Relaxed surfaces of Hg2CdSeS2 (Cmc21)

Miller indices refer to the conventional cell with roughly a = 12.9 Å, b = 7.4 Å, c = 7.0 Å. A slab's termination, or an adsorbate's site, needn't be the most stable one. Unless it was free, the lattice is the bulk crystal's, which may come from another functional.

A (110) slab (4 Cd, 8 Hg, 8 S and 4 Se atoms), relaxed in r2SCAN+rVV10 with the first 8 atoms held:
24
Lattice="6.891 0 0 0 7.299 0 0 0 25.0368" pbc="T T F"
Se 2.532 1.211 11.471
Cd 6.78 1.18 11.525
Hg 3.451 6.013 11.462
S 6.007 6.07 11.464
Hg 0.005 4.83 13.511
S 6.007 2.437 13.581
Hg 3.451 2.467 13.629
S 2.561 4.86 13.56
S 2.65 1.569 7.245
S 6.095 5.716 7.286
Hg 0.788 0.147 7.493
Hg 4.251 7.146 7.474
Se 6.04 2.24 9.224
S 2.619 5.066 9.247
Cd 3.449 2.719 9.506
Hg 0.183 4.571 9.693
S 2.569 1.278 15.71
Hg 6.889 1.284 15.716
Cd 3.265 6.132 15.664
Se 5.943 6.073 15.662
Hg 3.758 2.913 17.338
Cd 0.195 4.392 17.302
S 6.044 2.246 17.902
Se 2.567 5.069 17.979

A (010) slab (6 Cd, 12 Hg, 12 S and 6 Se atoms), relaxed in r2SCAN+rVV10:
36
Lattice="6.891 0 0 0 12.642 0 0 0 22.9624" pbc="T T F"
Se 2.474 6.321 6.876
S 2.566 2.053 6.977
S 2.566 10.589 6.977
Hg 0.342 2.27 7.889
Hg 0.342 10.372 7.889
Cd 0.199 6.321 8.045
Hg 3.35 4.171 8.063
Hg 3.35 8.471 8.063
Cd 3.267 0 8.265
Se 5.927 0 8.491
S 5.888 4.208 8.648
S 5.888 8.434 8.648
S 2.48 4.253 10.661
S 2.48 8.389 10.661
Se 2.436 0 10.796
Cd 6.667 0 11.035
Hg 0 4.081 11.166
Hg 0 8.561 11.166
Hg 3.446 2.24 11.797
Hg 3.446 10.402 11.797
Cd 3.222 6.321 11.927
Se 5.881 6.321 12.167
S 5.925 2.068 12.301
S 5.925 10.573 12.301
S 2.442 2.113 14.314
S 2.442 10.529 14.314
Se 2.481 6.321 14.471
Cd 6.712 6.321 14.697
Cd 3.644 0 14.918
Hg 6.795 2.15 14.899
Hg 6.795 10.492 14.899
Hg 3.787 4.051 15.073
Hg 3.787 8.591 15.073
S 6.011 4.268 15.986
S 6.011 8.374 15.986
Se 5.919 0 16.086

A (310) slab (6 Cd, 12 Hg, 12 S and 6 Se atoms), relaxed in r2SCAN+rVV10:
36
Lattice="6.891 0 0 0 12.6429 0 0 0 22.9675" pbc="T T F"
Se 5.952 10.523 6.91
S 6.014 2.211 6.987
S 6.039 6.456 7.006
Hg 3.867 5.908 7.835
Hg 3.843 1.829 7.929
Cd 3.619 10.539 7.945
Hg 6.751 0.045 8.07
Hg 6.848 4.342 8.088
Se 2.466 8.27 8.448
Cd 6.69 8.485 8.41
S 2.48 4.063 8.57
S 2.418 12.627 8.642
S 5.921 0.011 10.679
Se 5.879 4.227 10.686
S 5.893 8.498 10.831
Cd 3.239 4.263 11.032
Hg 3.305 8.319 10.976
Hg 3.426 12.583 11.165
Hg 6.871 6.38 11.803
Cd 6.685 2.057 11.935
Hg 6.75 10.644 11.991
S 2.448 10.465 12.137
Se 2.434 2.093 12.282
S 2.475 6.309 12.288
S 5.863 6.336 14.326
S 5.925 2.258 14.398
Se 5.911 10.694 14.519
Cd 3.244 10.478 14.558
Hg 3.403 1.978 14.879
Hg 3.306 6.276 14.897
Hg 0.398 4.492 15.039
Cd 0.174 8.424 15.022
Hg 0.421 0.413 15.132
S 2.568 4.11 15.981
S 2.594 12.508 15.962
Se 2.507 8.441 16.057

A (110) slab (4 Cd, 8 Hg, 8 S and 4 Se atoms), relaxed in r2SCAN+rVV10:
24
Lattice="6.891 0 0 0 7.299 0 0 0 24.9184" pbc="T T F"
Se 2.512 1.317 6.954
S 5.982 5.986 7.036
Hg 3.658 6.437 7.738
Cd 0.138 0.786 7.813
Hg 6.846 4.764 9.045
Hg 3.386 2.446 9.146
S 2.516 4.863 9.345
S 5.96 2.396 9.388
S 2.507 1.231 11.304
Se 5.933 6.053 11.299
Cd 3.283 6.11 11.446
Hg 6.84 1.239 11.581
Hg 3.394 2.408 13.338
Cd 6.729 4.836 13.473
S 5.952 2.416 13.614
Se 2.488 4.893 13.619
S 2.515 1.251 15.53
S 5.961 6.083 15.573
Hg 6.831 1.201 15.773
Hg 3.4 6.182 15.873
Cd 3.583 2.861 17.106
Hg 0.212 4.509 17.181
S 2.536 4.96 17.882
Se 5.958 2.33 17.964

A (100) slab (6 Cd, 12 Hg, 12 S and 6 Se atoms), relaxed in r2SCAN+rVV10 with the first 16 atoms held:
36
Lattice="6.891 0 0 0 7.2995 0 0 0 31.3562" pbc="T T F"
Hg 3.451 1.183 11.524
Hg 0.005 6.116 11.524
Hg 0.005 2.466 13.511
Hg 3.451 4.833 13.511
S 2.561 2.44 13.562
S 6.007 4.86 13.562
Se 5.978 1.225 15.678
Cd 3.334 1.289 15.678
Cd 6.78 6.011 15.678
Se 2.532 6.074 15.678
S 2.561 2.44 17.795
Hg 0.005 2.466 17.845
Hg 3.451 4.833 17.845
S 6.007 4.86 17.795
Hg 3.451 1.183 19.832
Hg 0.005 6.116 19.832
S 6.127 1.574 7.249
S 2.682 5.726 7.249
Hg 4.225 0.205 7.498
Hg 0.78 7.095 7.498
Se 2.625 2.218 9.224
Se 6.07 5.081 9.224
Cd 0.021 2.629 9.556
Cd 3.467 4.67 9.556
S 6.025 1.243 11.47
S 2.579 6.056 11.47
S 6.025 1.243 19.887
S 2.579 6.056 19.887
Cd 0.021 2.629 21.801
Cd 3.467 4.67 21.801
Se 2.625 2.218 22.133
Se 6.07 5.081 22.133
Hg 4.225 0.205 23.858
Hg 0.78 7.095 23.858
S 6.127 1.574 24.107
S 2.682 5.726 24.107
